Relaxed crystal structures

GdBi3O6 (R-3m), relaxed in r2SCAN+rVV10:
{"group": "R-3m", "cell": {"a": 3.734, "c": 39.419}, "sites": [["Gd", "3a", 0, 0, 0], ["Bi", "3b", 0, 0, 0.5], ["Bi", "6c", 0, 0, 0.4122], ["O", "6c", 0, 0, 0.0636], ["O", "6c", 0, 0, 0.1368], ["O", "6c", 0, 0, 0.3577]]}

GdBi3O6 (I-42m), relaxed in r2SCAN+rVV10:
{"group": "I-42m", "cell": {"a": 11.031, "c": 11.101}, "sites": [["Gd", "8g", 0.2493, 0, 0.5], ["Bi", "4d", 0, 0.5, 0.25], ["Bi", "4e", 0, 0, 0.2801], ["Bi", "8f", 0.2764, 0, 0], ["Bi", "8i", 0.2604, 0.2604, 0.2605], ["O", "8i", 0.1372, 0.1372, 0.3439], ["O", "16j", 0.3413, 0.1381, 0.1352], ["O", "8i", 0.1046, 0.1046, 0.6053], ["O", "16j", 0.6094, 0.1072, 0.1032]]}

GdBi3O6 (Ia-3), relaxed in r2SCAN+rVV10:
{"group": "Ia-3", "cell": {"a": 10.987}, "sites": [["Gd", "8b", 0.25, 0.25, 0.25], ["Bi", "24d", 0.9747, 0, 0.25], ["O", "48e", 0.3953, 0.1584, 0.3751]]}

GdBi3O6 (Pa-3), relaxed in r2SCAN+rVV10:
{"group": "Pa-3", "cell": {"a": 11.089}, "sites": [["Gd", "8c", 0.2514, 0.2514, 0.2514], ["Bi", "24d", 0.0114, 0.2488, 0.9737], ["O", "24d", 0.0933, 0.6528, 0.3673], ["O", "24d", 0.1084, 0.1265, 0.3298]]}

GdBi3O6 (P-1), relaxed in r2SCAN+rVV10:
{"group": "P-1", "cell": {"a": 5.819, "b": 8.138, "c": 7.153, "alpha": 90.82, "beta": 110.37, "gamma": 88.53}, "sites": [["Gd", "2i", 0.041, 0.0391, 0.772], ["Bi", "2i", 0.9673, 0.5408, 0.7291], ["Bi", "2i", 0.5147, 0.1884, 0.3565], ["Bi", "2i", 0.4702, 0.6891, 0.1324], ["O", "2i", 0.8299, 0.2881, 0.7306], ["O", "2i", 0.2436, 0.7865, 0.8115], ["O", "2i", 0.2405, 0.0662, 0.112], ["O", "2i", 0.7545, 0.5459, 0.3836], ["O", "2i", 0.2634, 0.0271, 0.5389], ["O", "2i", 0.7171, 0.5321, 0.9778]]}

GdBi3O6 (Cm), relaxed in r2SCAN+rVV10:
{"group": "Cm", "cell": {"a": 11.034, "b": 15.643, "c": 9.582, "beta": 125.24}, "sites": [["Gd", "4b", 0.375, 0.1243, 0.75], ["Gd", "4b", 0.5014, 0.2513, 0.5056], ["Bi", "4b", 0.6219, 0.1266, 0.2499], ["Bi", "2a", 0.272, 0, -0.006], ["Bi", "2a", 0.7224, 0, -0.0005], ["Bi", "4b", 0.1411, 0.138, 0.2825], ["Bi", "4b", 0.8607, 0.1401, 0.7259], ["Bi", "2a", 0.5195, 0, 0.5225], ["Bi", "2a", 0.0008, 0, 0.4821], ["Bi", "4b", 0.7385, 0.2606, 0.0006], ["O", "2a", 0.4653, 0, 0.2705], ["O", "2a", 0.211, 0, 0.7252], ["O", "4b", 0.6551, 0.1368, -0.0053], ["O", "4b", 0.3779, 0.1033, 0.4873], ["O", "4b", 0.906, 0.1034, 0.533], ["O", "4b", 0.965, 0.2381, 0.2058], ["O", "4b", 0.7575, 0.242, 0.7934], ["O", "2a", 0.7178, 0, 0.2132], ["O", "2a", 0.5026, 0, 0.7921], ["O", "4b", 0.388, 0.1053, -0.0029], ["O", "4b", 0.9594, 0.2495, 0.7135], ["O", "4b", 0.2518, 0.2474, 0.2907], ["O", "4b", 0.645, 0.144, 0.5068], ["O", "4b", 0.1439, 0.1448, 0.4997]]}

GdBi3O6 (P-1), relaxed in r2SCAN+rVV10:
{"group": "P-1", "cell": {"a": 6.78, "b": 11.271, "c": 5.584, "alpha": 85.55, "beta": 64.44, "gamma": 63.71}, "sites": [["Gd", "2i", 0.2448, 0.4396, 0.634], ["Bi", "2i", 0.3226, 0.9223, 0.5347], ["Bi", "2i", 0.2513, 0.2141, 0.1517], ["Bi", "2i", 0.2523, 0.6627, 0.1058], ["O", "2i", 0.0088, 0.3733, 0.0221], ["O", "2i", 1.0036, 0.3783, 0.5115], ["O", "2i", 0.3773, 0.0534, 0.7576], ["O", "2i", 0.4953, 0.7617, 0.7007], ["O", "2i", 0.4891, 0.7535, 0.2043], ["O", "2i", 0.5016, 0.499, 0.2371]]}

GdBi3O6 (C2/c), relaxed in r2SCAN+rVV10:
{"group": "C2/c", "cell": {"a": 11.499, "b": 10.613, "c": 5.663, "beta": 91.58}, "sites": [["Gd", "4e", 0, 0.1205, 0.25], ["Bi", "4e", 0, 0.6405, 0.25], ["Bi", "8f", 0.2215, 0.1356, 0.7422], ["O", "8f", 0.1016, 0.2434, 0.9748], ["O", "8f", 0.1196, 0.016, 0.5202], ["O", "8f", 0.1352, 0.2804, 0.5197]]}

LaBi3O6 (Cm), no spin, relaxed in r2SCAN+rVV10:
{"group": "Cm", "cell": {"a": 11.282, "b": 15.868, "c": 9.718, "beta": 125.44}, "sites": [["La", "4b", 0.375, 0.1254, 0.75], ["La", "4b", 0.4972, 0.2506, 0.4951], ["Bi", "4b", 0.6238, 0.1239, 0.249], ["Bi", "2a", 0.2779, 0, 0.0035], ["Bi", "2a", 0.7231, 0, 0.0002], ["Bi", "4b", 0.1349, 0.1381, 0.2713], ["Bi", "4b", 0.8603, 0.1371, 0.7213], ["Bi", "2a", 0.5141, 0, 0.5141], ["Bi", "2a", 0, 0, 0.4845], ["Bi", "4b", 0.7405, 0.2571, -0.0024], ["O", "2a", 0.4751, 0, 0.2712], ["O", "2a", 0.203, 0, 0.7292], ["O", "4b", 0.6601, 0.1353, -0.0022], ["O", "4b", 0.3721, 0.1019, 0.4696], ["O", "4b", 0.8995, 0.1012, 0.5259], ["O", "4b", 0.9617, 0.2348, 0.2003], ["O", "4b", 0.7591, 0.2362, 0.7933], ["O", "2a", 0.7116, 0, 0.2067], ["O", "2a", 0.509, 0, 0.789], ["O", "4b", 0.3884, 0.1048, 0.0032], ["O", "4b", 0.9615, 0.2447, 0.7164], ["O", "4b", 0.2401, 0.247, 0.2786], ["O", "4b", 0.6492, 0.1409, 0.5033], ["O", "4b", 0.1407, 0.14, 0.4883]]}

LaBi3O6 (P-1), no spin, relaxed in r2SCAN+rVV10:
{"group": "P-1", "cell": {"a": 6.893, "b": 11.424, "c": 5.717, "alpha": 86.08, "beta": 64.39, "gamma": 62.95}, "sites": [["La", "2i", 0.2516, 0.4361, 0.629], ["Bi", "2i", 0.3156, 0.9283, 0.5449], ["Bi", "2i", 0.2675, 0.2083, 0.1342], ["Bi", "2i", 0.2468, 0.6641, 0.1127], ["O", "2i", 0.0167, 0.3654, 0.0197], ["O", "2i", 1.0062, 0.3706, 0.5114], ["O", "2i", 0.3816, 0.057, 0.7502], ["O", "2i", 0.4761, 0.7716, 0.717], ["O", "2i", 0.4693, 0.7632, 0.2125], ["O", "2i", 0.5045, 0.4998, 0.2267]]}

GdBi3O6 (P-42m), relaxed in r2SCAN+rVV10:
{"group": "P-42m", "cell": {"a": 11.061, "c": 11.038}, "sites": [["Gd", "4l", 0.2499, 0.5, 0], ["Gd", "4m", 0, 0.5, 0.2493], ["Bi", "4k", 0.2509, 0, 0.5], ["Bi", "2g", 0, 0, 0.2711], ["Bi", "2h", 0.5, 0.5, 0.7806], ["Bi", "4i", 0.2802, 0, 0], ["Bi", "4j", 0.7764, 0.5, 0.5], ["Bi", "4n", 0.2614, 0.2614, 0.2582], ["Bi", "4n", 0.7596, 0.7596, 0.7622], ["O", "4n", 0.1366, 0.1366, 0.3342], ["O", "4n", 0.6367, 0.6367, 0.8464], ["O", "4n", 0.1053, 0.1053, 0.6143], ["O", "4n", 0.6053, 0.6053, 0.1059], ["O", "8o", 0.3456, 0.1381, 0.1358], ["O", "8o", 0.8402, 0.6342, 0.6394], ["O", "8o", 0.6058, 0.1045, 0.1054], ["O", "8o", 0.1086, 0.6036, 0.6062]]}

GdBi3O6 (Pnna), relaxed in r2SCAN+rVV10:
{"group": "Pnna", "cell": {"a": 5.497, "b": 22.299, "c": 10.904}, "sites": [["Gd", "8e", 0.0266, 0.0609, 0.1101], ["Bi", "8e", 0.0354, 0.6922, 0.403], ["Bi", "8e", 0.055, 0.5664, 0.1301], ["Bi", "8e", 0.0588, 0.6718, 0.8617], ["O", "4c", 0.25, 0, 0.2354], ["O", "4c", 0.25, 0, 0.9754], ["O", "8e", 0.1158, 0.2389, 0.0681], ["O", "8e", 0.1384, 0.135, 0.5066], ["O", "8e", 0.2273, 0.5812, 0.7782], ["O", "8e", 0.2284, 0.6295, 0.5074], ["O", "8e", 0.2435, 0.6302, 0.2413]]}
